Relaxed structures: Pna21 MgSiN2(010) on R-3 MgPdF6(01-12)

1 cell of MgSiN2(010) on 1 of MgPdF6(01-12), with [001] along [2-1-10]; the film is strained by +0.9% and −2.3% in the plane and +0.5% along its normal. The learned potential PET-MAD placed the film on the substrate, for up to three pairs of terminations. DFT then relaxed up to 6 Å on each side of the interface, with the rest of the substrate held and the rest of the film rigid, and the same atoms of each slab alone.

The interface (36 F, 18 Mg, 24 N, 6 Pd and 12 Si atoms), relaxed in r2SCAN+rVV10:
96
Lattice="4.859 0 0 0 5.3086 0 0 0 56" pbc="T T F"
F 4.172 2.333 7.472
F 0.878 0.51 8.655
F 1.552 3.158 8.658
Pd 0.008 2.142 9.188
Mg 2.35 4.762 9.406
F 3.323 1.123 9.697
F 4.024 3.791 9.705
F 0.721 1.931 11.007
F 1.63 4.591 11.175
F 3.959 0.047 12.31
F 3.241 2.742 12.334
Mg 0.004 1.725 12.852
Pd 2.421 4.377 12.905
F 1.609 0.714 13.43
F 0.874 3.404 13.445
F 4.123 1.514 14.715
F 3.165 4.155 14.651
F 1.556 2.265 15.921
F 0.82 4.954 15.935
Pd 0 1.292 16.469
Mg 2.429 3.946 16.469
F 3.303 0.319 17.017
F 4.039 2.938 17.003
F 0.736 1.07 18.223
F 1.694 3.737 18.287
F 3.25 1.869 19.508
F 3.986 4.488 19.494
Mg 0 0.861 20.041
Pd 2.429 3.515 20.041
F 0.874 2.543 20.59
F 1.609 5.162 20.575
F 3.165 3.293 21.796
F 4.123 0.653 21.86
F 1.556 1.403 23.066
F 0.82 4.093 23.08
Pd 4.849 0.424 23.594
Mg 2.412 3.093 23.663
F 4.021 2.074 24.106
F 3.288 4.78 24.181
F 0.698 0.18 25.355
F 2.146 3.122 25.768
F 4.686 2.751 26.478
Pd 3.126 1.714 26.871
Mg 0.8 4.296 26.925
F 1.579 0.718 27.583
F 4.021 0.075 27.823
F 1.824 3.672 28.481
Mg 2.554 5.249 29.174
F 4.579 2.443 29.29
N 2.243 1.406 30.481
Si 0.659 2.01 30.504
N 0.832 0.319 30.7
N 0.294 2.943 31.858
Mg 3.102 2.553 32.085
Si 0.909 4.567 32.142
N 2.568 4.463 32.39
N 0.134 5.2 33.533
Mg 0.739 1.832 33.707
Si 3.271 5.223 33.737
N 2.829 1.621 33.932
N 2.865 4.298 35.179
Si 3.266 2.595 35.344
Mg 0.762 4.456 35.369
N 0.128 2.493 35.542
N 2.557 1.975 36.787
Mg 3.19 0.027 36.956
Si 0.841 1.864 36.98
N 0.416 0.168 37.173
N 0.415 2.822 38.394
Mg 3.19 2.68 38.611
Si 0.842 4.518 38.587
N 2.559 4.63 38.779
N 0.13 5.147 40.025
Mg 0.758 1.787 40.195
Si 3.272 5.259 40.218
N 2.845 1.646 40.414
N 2.846 4.301 41.632
Si 3.271 2.605 41.828
Mg 0.758 4.442 41.85
N 0.128 2.493 42.022
N 2.557 1.975 43.266
Mg 3.19 0.027 43.435
Si 0.841 1.864 43.459
N 0.419 0.166 43.656
N 0.426 2.818 44.879
Mg 3.191 2.691 45.059
Si 0.844 4.52 45.071
N 2.563 4.643 45.249
N 0.134 5.148 46.517
Mg 0.79 1.774 46.717
Si 3.279 5.258 46.699
N 2.833 1.642 46.882
Si 3.472 2.747 48.021
N 2.806 4.299 48.067
Mg 0.797 4.386 48.355
N 0.145 2.49 48.516

The strained slab of Pna21 MgSiN2(010) alone (12 Mg, 24 N and 12 Si atoms), relaxed in r2SCAN+rVV10:
48
Lattice="4.859 0 0 0 5.3086 0 0 0 32" pbc="T T F"
N 2.579 1.952 6.871
Mg 3.235 0.057 7.04
N 0.381 0.145 7.332
Si 1.048 1.698 7.373
N 0.408 2.803 8.518
Mg 3.225 2.67 8.669
Si 0.855 4.497 8.701
N 2.572 4.607 8.881
N 0.143 5.111 10.153
Mg 0.765 1.756 10.341
Si 3.281 5.237 10.327
N 2.86 1.632 10.517
N 2.85 4.284 11.746
Si 3.274 2.585 11.938
Mg 0.766 4.416 11.975
N 0.133 2.472 12.138
N 2.562 1.954 13.383
Mg 3.194 0.006 13.552
Si 0.845 1.843 13.576
N 0.42 0.147 13.769
N 0.42 2.801 14.99
Mg 3.195 2.659 15.207
Si 0.846 4.497 15.183
N 2.563 4.608 15.375
N 0.134 5.126 16.621
Mg 0.763 1.766 16.791
Si 3.277 5.237 16.814
N 2.849 1.625 17.01
N 2.85 4.28 18.228
Si 3.275 2.583 18.424
Mg 0.763 4.421 18.447
N 0.133 2.472 18.618
N 2.562 1.954 19.862
Mg 3.194 0.006 20.031
Si 0.845 1.843 20.055
N 0.423 0.145 20.252
N 0.43 2.796 21.475
Mg 3.195 2.669 21.655
Si 0.848 4.499 21.667
N 2.568 4.622 21.845
N 0.139 5.127 23.113
Mg 0.795 1.753 23.312
Si 3.284 5.237 23.295
N 2.837 1.621 23.478
Si 3.476 2.725 24.617
N 2.811 4.278 24.663
Mg 0.801 4.365 24.951
N 0.15 2.469 25.112

The interface (36 F, 18 Mg, 24 N, 6 Pd and 12 Si atoms), relaxed in r2SCAN+rVV10:
96
Lattice="4.859 0 0 0 5.3086 0 0 0 53.76" pbc="T T F"
F 4.172 2.333 6.784
F 0.878 0.51 7.966
F 1.552 3.158 7.969
Pd 0.008 2.142 8.5
Mg 2.35 4.762 8.718
F 3.323 1.123 9.008
F 4.024 3.791 9.017
F 0.721 1.931 10.319
F 1.63 4.591 10.486
F 3.959 0.047 11.622
F 3.241 2.742 11.646
Mg 0.004 1.725 12.164
Pd 2.421 4.377 12.217
F 1.609 0.714 12.742
F 0.874 3.404 12.757
F 4.123 1.514 14.027
F 3.165 4.155 13.963
F 1.556 2.265 15.233
F 0.82 4.954 15.247
Pd 0 1.292 15.781
Mg 2.429 3.946 15.781
F 3.303 0.319 16.329
F 4.039 2.938 16.315
F 0.736 1.07 17.535
F 1.694 3.737 17.599
F 3.25 1.869 18.82
F 3.986 4.488 18.805
Mg 0 0.861 19.353
Pd 2.429 3.515 19.353
F 0.874 2.543 19.901
F 1.609 5.162 19.887
F 3.165 3.293 21.108
F 4.123 0.653 21.172
F 1.556 1.403 22.378
F 0.82 4.093 22.392
Pd 0.008 0.432 22.926
Mg 2.423 3.086 22.933
F 4.051 2.083 23.44
F 3.296 4.785 23.448
F 0.783 0.217 24.677
F 1.638 2.8 24.729
F 4.073 3.728 25.723
F 3.476 1.031 25.842
Pd 2.649 2.629 26.424
Mg 0.058 5.295 26.557
F 1.766 4.298 26.94
F 1.404 1.325 27.355
F 4.095 2.466 27.98
N 4.242 5.054 28.726
Mg 2.129 5.253 28.794
Si 4.64 3.49 29.205
N 1.455 3.342 29.372
Mg 4.549 0.781 30.536
N 3.912 2.736 30.549
Si 2.203 2.617 30.715
N 1.797 0.914 30.817
N 1.789 3.581 32.127
Si 2.215 5.287 32.248
Mg 4.565 3.458 32.332
N 3.934 0.098 32.446
N 1.503 0.611 33.697
Si 4.644 0.721 33.89
Mg 2.136 2.547 33.898
N 4.219 2.418 34.1
N 4.22 5.074 35.318
Si 4.645 3.377 35.514
Mg 2.132 5.215 35.537
N 1.502 3.266 35.708
N 3.931 2.748 36.953
Mg 4.564 0.8 37.121
Si 2.215 2.637 37.145
N 1.79 0.941 37.339
N 1.789 3.595 38.56
Mg 4.564 3.453 38.777
Si 2.215 5.291 38.753
N 3.933 0.094 38.944
N 1.504 0.612 40.191
Si 4.646 0.723 40.383
Mg 2.132 2.56 40.361
N 4.219 2.418 40.58
N 4.22 5.074 41.797
Si 4.645 3.377 41.993
Mg 2.132 5.215 42.016
N 1.5 3.268 42.19
N 3.931 2.758 43.434
Mg 4.554 0.809 43.555
Si 2.216 2.641 43.629
N 1.789 0.937 43.807
N 1.8 3.59 45.047
Si 2.194 5.284 45.228
Mg 4.574 3.494 45.288
N 3.913 0.079 45.396
Si 4.729 1.006 46.537
N 1.487 0.621 46.653
Mg 2.178 2.558 46.892
N 4.213 2.475 47.029

The strained slab of Pna21 MgSiN2(010) alone (12 Mg, 24 N and 12 Si atoms), relaxed in r2SCAN+rVV10:
48
Lattice="4.859 0 0 0 5.3086 0 0 0 32" pbc="T T F"
N 4.235 5.136 6.911
Mg 2.198 5.221 7.045
N 1.512 3.283 7.288
Si 4.755 3.665 7.402
N 3.938 2.736 8.545
Mg 4.595 0.84 8.65
Si 2.217 2.632 8.71
N 1.817 0.938 8.894
N 1.811 3.592 10.136
Si 2.24 5.296 10.311
Mg 4.577 3.465 10.384
N 3.957 0.106 10.507
N 1.526 0.615 11.755
Si 4.668 0.727 11.949
Mg 2.153 2.561 11.934
N 4.242 2.425 12.151
N 4.243 5.08 13.369
Si 4.668 3.384 13.565
Mg 2.155 5.221 13.588
N 1.525 3.272 13.759
N 3.954 2.754 15.004
Mg 4.587 0.806 15.172
Si 2.238 2.643 15.197
N 1.813 0.948 15.39
N 1.812 3.601 16.611
Mg 4.587 3.46 16.828
Si 2.239 5.297 16.804
N 3.956 0.1 16.996
N 1.527 0.618 18.242
Si 4.669 0.729 18.434
Mg 2.155 2.566 18.412
N 4.242 2.425 18.631
N 4.243 5.08 19.849
Si 4.668 3.384 20.045
Mg 2.155 5.221 20.067
N 1.524 3.274 20.241
N 3.954 2.764 21.485
Mg 4.577 0.816 21.606
Si 2.24 2.647 21.68
N 1.812 0.943 21.858
N 1.823 3.596 23.098
Mg 4.597 3.5 23.339
Si 2.217 5.29 23.28
N 3.936 0.086 23.447
Si 4.753 1.013 24.588
N 1.51 0.627 24.704
Mg 2.201 2.565 24.943
N 4.237 2.481 25.081
